Relaxed surfaces of LaPt2Zn9 (I41/amd)

Miller indices refer to the conventional cell with roughly a = 10.7 Å, c = 7.0 Å. A slab's termination, or an adsorbate's site, needn't be the most stable one. Unless it was free, the lattice is the bulk crystal's, which may come from another functional.

A (110) slab with Cl added as an adsorbate (ClLa8Pt16Zn72), relaxed in r2SCAN with the first 50 atoms held:
97
Lattice="6.8877 0 0 0 14.9581 0 0 0 30.5981" pbc="T T F"
Zn 2.583 9.349 6.838
La 6.027 9.349 6.845
Zn 3.845 6.91 7.143
Zn 1.321 11.788 7.143
Zn 4.517 4.47 7.558
Zn 6.354 6.274 7.577
Zn 5.7 12.424 7.577
Zn 0.648 14.228 7.558
Zn 1.996 5.081 7.806
Zn 3.169 13.617 7.806
Pt 1.566 7.525 8.254
Pt 3.6 11.172 8.254
Pt 6.741 3.996 8.718
Pt 5.312 14.701 8.718
Zn 0.388 1.413 8.945
Zn 4.777 2.327 8.945
Zn 3.907 8.633 9.084
Zn 1.259 10.065 9.084
Zn 2.937 0.622 9.442
Zn 2.229 3.118 9.442
Zn 6.41 8.065 9.711
Zn 5.643 10.633 9.711
Zn 0.857 5.723 10.406
Zn 4.309 12.975 10.406
La 4.319 5.601 10.462
La 0.847 13.097 10.462
Zn 2.145 8.076 10.816
Zn 3.021 10.621 10.816
Zn 5.695 0.624 11.099
Zn 6.358 3.115 11.099
Zn 1.293 1.305 11.539
Zn 3.872 2.434 11.539
Zn 4.674 8.681 11.59
Zn 0.491 10.017 11.59
Pt 1.779 3.828 12.031
Pt 3.387 14.87 12.031
Pt 0.019 7.543 12.223
Pt 5.147 11.155 12.223
Zn 6.459 5.005 12.822
Zn 2.232 6.305 12.776
Zn 2.934 12.392 12.776
Zn 5.594 13.693 12.822
Zn 3.942 4.317 13.398
Zn 1.224 14.38 13.398
Zn 4.754 6.897 13.508
Zn 0.411 11.801 13.508
Zn 2.583 1.87 13.998
La 2.583 9.349 13.983
La 6.027 1.87 14.115
Zn 6.027 9.349 14.1
Zn 1.306 4.317 14.593
Zn 3.855 14.38 14.588
Zn 0.488 6.898 14.7
Zn 4.665 11.798 14.7
Zn 5.675 4.898 15.321
Zn 3.012 6.21 15.275
Zn 2.149 12.491 15.276
Zn 6.377 13.786 15.311
Pt 1.706 0.074 15.873
Pt 3.451 3.671 15.872
Pt 5.217 7.36 16.093
Pt 6.828 11.31 16.064
Zn 3.935 1.204 16.509
Zn 1.218 2.546 16.537
Zn 0.416 8.787 16.547
Zn 4.738 9.898 16.546
Zn 2.902 8.105 16.979
Zn 2.252 10.595 16.986
Zn 6.441 0.613 17.242
Zn 5.597 3.133 17.276
La 0.876 5.618 17.625
La 4.283 13.085 17.636
Zn 4.305 5.455 17.715
Zn 0.846 13.22 17.679
Zn 2.192 0.607 18.399
Zn 2.983 3.134 18.409
Zn 6.358 10.597 18.644
Zn 5.688 8.102 18.67
Zn 4.695 1.162 19.03
Zn 0.453 2.56 19.06
Zn 1.331 8.91 19.128
Zn 3.826 9.819 19.139
Pt 3.308 7.245 19.353
Pt 1.84 11.48 19.359
Pt 0.103 0.028 19.782
Pt 5.06 3.662 19.86
Zn 5.409 6.138 20.306
Zn 6.584 12.552 20.29
Zn 2.943 4.936 20.462
Zn 1.101 6.805 20.526
Zn 4.045 11.954 20.546
Zn 2.218 13.767 20.473
Zn 0.408 4.406 20.851
Zn 4.731 14.377 20.941
Zn 5.941 1.781 21.351
La 2.495 1.862 21.377
Cl 0.504 2.175 23.302

A (110) slab with OH added as an adsorbate (HLa8OPt16Zn72), relaxed in r2SCAN with the first 50 atoms held:
98
Lattice="6.8877 0 0 0 14.9581 0 0 0 30.5981" pbc="T T F"
Zn 2.583 9.349 6.838
La 6.027 9.349 6.845
Zn 3.845 6.91 7.143
Zn 1.321 11.788 7.143
Zn 4.517 4.47 7.558
Zn 6.354 6.274 7.577
Zn 5.7 12.424 7.577
Zn 0.648 14.228 7.558
Zn 1.996 5.081 7.806
Zn 3.169 13.617 7.806
Pt 1.566 7.525 8.254
Pt 3.6 11.172 8.254
Pt 6.741 3.996 8.718
Pt 5.312 14.701 8.718
Zn 0.388 1.413 8.945
Zn 4.777 2.327 8.945
Zn 3.907 8.633 9.084
Zn 1.259 10.065 9.084
Zn 2.937 0.622 9.442
Zn 2.229 3.118 9.442
Zn 6.41 8.065 9.711
Zn 5.643 10.633 9.711
Zn 0.857 5.723 10.406
Zn 4.309 12.975 10.406
La 4.319 5.601 10.462
La 0.847 13.097 10.462
Zn 2.145 8.076 10.816
Zn 3.021 10.621 10.816
Zn 5.695 0.624 11.099
Zn 6.358 3.115 11.099
Zn 1.293 1.305 11.539
Zn 3.872 2.434 11.539
Zn 4.674 8.681 11.59
Zn 0.491 10.017 11.59
Pt 1.779 3.828 12.031
Pt 3.387 14.87 12.031
Pt 0.019 7.543 12.223
Pt 5.147 11.155 12.223
Zn 6.459 5.005 12.822
Zn 2.232 6.305 12.776
Zn 2.934 12.392 12.776
Zn 5.594 13.693 12.822
Zn 3.942 4.317 13.398
Zn 1.224 14.38 13.398
Zn 4.754 6.897 13.508
Zn 0.411 11.801 13.508
Zn 2.583 1.87 13.998
La 2.583 9.349 13.983
La 6.027 1.87 14.115
Zn 6.027 9.349 14.1
Zn 1.308 4.313 14.592
Zn 3.856 14.381 14.589
Zn 0.489 6.898 14.698
Zn 4.665 11.798 14.699
Zn 5.676 4.899 15.323
Zn 3.015 6.21 15.271
Zn 2.151 12.489 15.274
Zn 6.376 13.785 15.311
Pt 1.707 0.07 15.876
Pt 3.453 3.672 15.876
Pt 5.219 7.361 16.092
Pt 6.829 11.307 16.059
Zn 3.935 1.204 16.515
Zn 1.225 2.542 16.537
Zn 0.419 8.785 16.548
Zn 4.739 9.898 16.546
Zn 2.904 8.105 16.977
Zn 2.254 10.595 16.985
Zn 6.44 0.612 17.241
Zn 5.589 3.138 17.286
La 0.885 5.612 17.614
La 4.282 13.084 17.637
Zn 4.304 5.458 17.715
Zn 0.849 13.213 17.674
Zn 2.193 0.606 18.403
Zn 2.994 3.131 18.421
Zn 6.365 10.596 18.638
Zn 5.699 8.098 18.672
Zn 4.7 1.158 19.045
Zn 0.447 2.555 19.038
Zn 1.341 8.916 19.124
Zn 3.834 9.82 19.137
Pt 3.315 7.246 19.351
Pt 1.847 11.481 19.359
Pt 0.1 0.019 19.778
Pt 5.069 3.64 19.898
Zn 5.408 6.128 20.301
Zn 6.588 12.544 20.292
Zn 2.948 4.935 20.463
Zn 1.104 6.815 20.514
Zn 2.222 13.767 20.478
Zn 4.047 11.953 20.552
Zn 0.421 4.423 20.817
Zn 4.735 14.37 20.957
Zn 5.967 1.758 21.399
La 2.445 1.861 21.391
O 0.605 2.111 22.784
H 0.298 2.683 23.493

A (110) slab with OH added as an adsorbate (HLa8OPt16Zn72), relaxed in r2SCAN with the first 50 atoms held:
98
Lattice="6.8877 0 0 0 14.9581 0 0 0 30.5981" pbc="T T F"
Zn 2.583 9.349 6.838
La 6.027 9.349 6.845
Zn 3.845 6.91 7.143
Zn 1.321 11.788 7.143
Zn 4.517 4.47 7.558
Zn 6.354 6.274 7.577
Zn 5.7 12.424 7.577
Zn 0.648 14.228 7.558
Zn 1.996 5.081 7.806
Zn 3.169 13.617 7.806
Pt 1.566 7.525 8.254
Pt 3.6 11.172 8.254
Pt 6.741 3.996 8.718
Pt 5.312 14.701 8.718
Zn 0.388 1.413 8.945
Zn 4.777 2.327 8.945
Zn 3.907 8.633 9.084
Zn 1.259 10.065 9.084
Zn 2.937 0.622 9.442
Zn 2.229 3.118 9.442
Zn 6.41 8.065 9.711
Zn 5.643 10.633 9.711
Zn 0.857 5.723 10.406
Zn 4.309 12.975 10.406
La 4.319 5.601 10.462
La 0.847 13.097 10.462
Zn 2.145 8.076 10.816
Zn 3.021 10.621 10.816
Zn 5.695 0.624 11.099
Zn 6.358 3.115 11.099
Zn 1.293 1.305 11.539
Zn 3.872 2.434 11.539
Zn 4.674 8.681 11.59
Zn 0.491 10.017 11.59
Pt 1.779 3.828 12.031
Pt 3.387 14.87 12.031
Pt 0.019 7.543 12.223
Pt 5.147 11.155 12.223
Zn 6.459 5.005 12.822
Zn 2.232 6.305 12.776
Zn 2.934 12.392 12.776
Zn 5.594 13.693 12.822
Zn 3.942 4.317 13.398
Zn 1.224 14.38 13.398
Zn 4.754 6.897 13.508
Zn 0.411 11.801 13.508
Zn 2.583 1.87 13.998
La 2.583 9.349 13.983
La 6.027 1.87 14.115
Zn 6.027 9.349 14.1
Zn 1.309 4.316 14.591
Zn 3.857 14.381 14.591
Zn 0.496 6.899 14.7
Zn 4.67 11.798 14.7
Zn 5.676 4.906 15.315
Zn 3.013 6.21 15.274
Zn 2.152 12.488 15.274
Zn 6.377 13.792 15.315
Pt 1.706 0.071 15.868
Pt 3.46 3.668 15.868
Pt 5.223 7.373 16.079
Pt 6.83 11.325 16.079
Zn 3.939 1.198 16.521
Zn 1.227 2.541 16.521
Zn 0.423 8.795 16.546
Zn 4.743 9.902 16.546
Zn 2.907 8.105 16.982
Zn 2.259 10.593 16.982
Zn 6.452 0.61 17.26
Zn 5.601 3.129 17.26
La 0.874 5.618 17.627
La 4.292 13.08 17.627
Zn 4.305 5.473 17.693
Zn 0.86 13.224 17.693
Zn 2.199 0.601 18.401
Zn 2.967 3.139 18.401
Zn 5.684 8.105 18.65
Zn 6.369 10.593 18.65
Zn 4.678 1.169 19.029
Zn 0.488 2.571 19.029
Zn 1.332 8.897 19.146
Zn 3.834 9.801 19.146
Pt 3.304 7.231 19.358
Pt 1.862 11.466 19.358
Pt 0.125 0.017 19.791
Pt 5.041 3.723 19.791
Zn 5.432 6.164 20.304
Zn 6.621 12.533 20.304
Zn 2.907 4.932 20.448
Zn 2.258 13.766 20.448
Zn 1.091 6.768 20.54
Zn 4.075 11.929 20.54
Zn 0.391 4.344 20.903
Zn 4.775 14.354 20.903
Zn 6.027 1.87 21.198
La 2.583 1.87 21.584
O 2.583 1.87 23.684
H 2.583 1.87 24.642
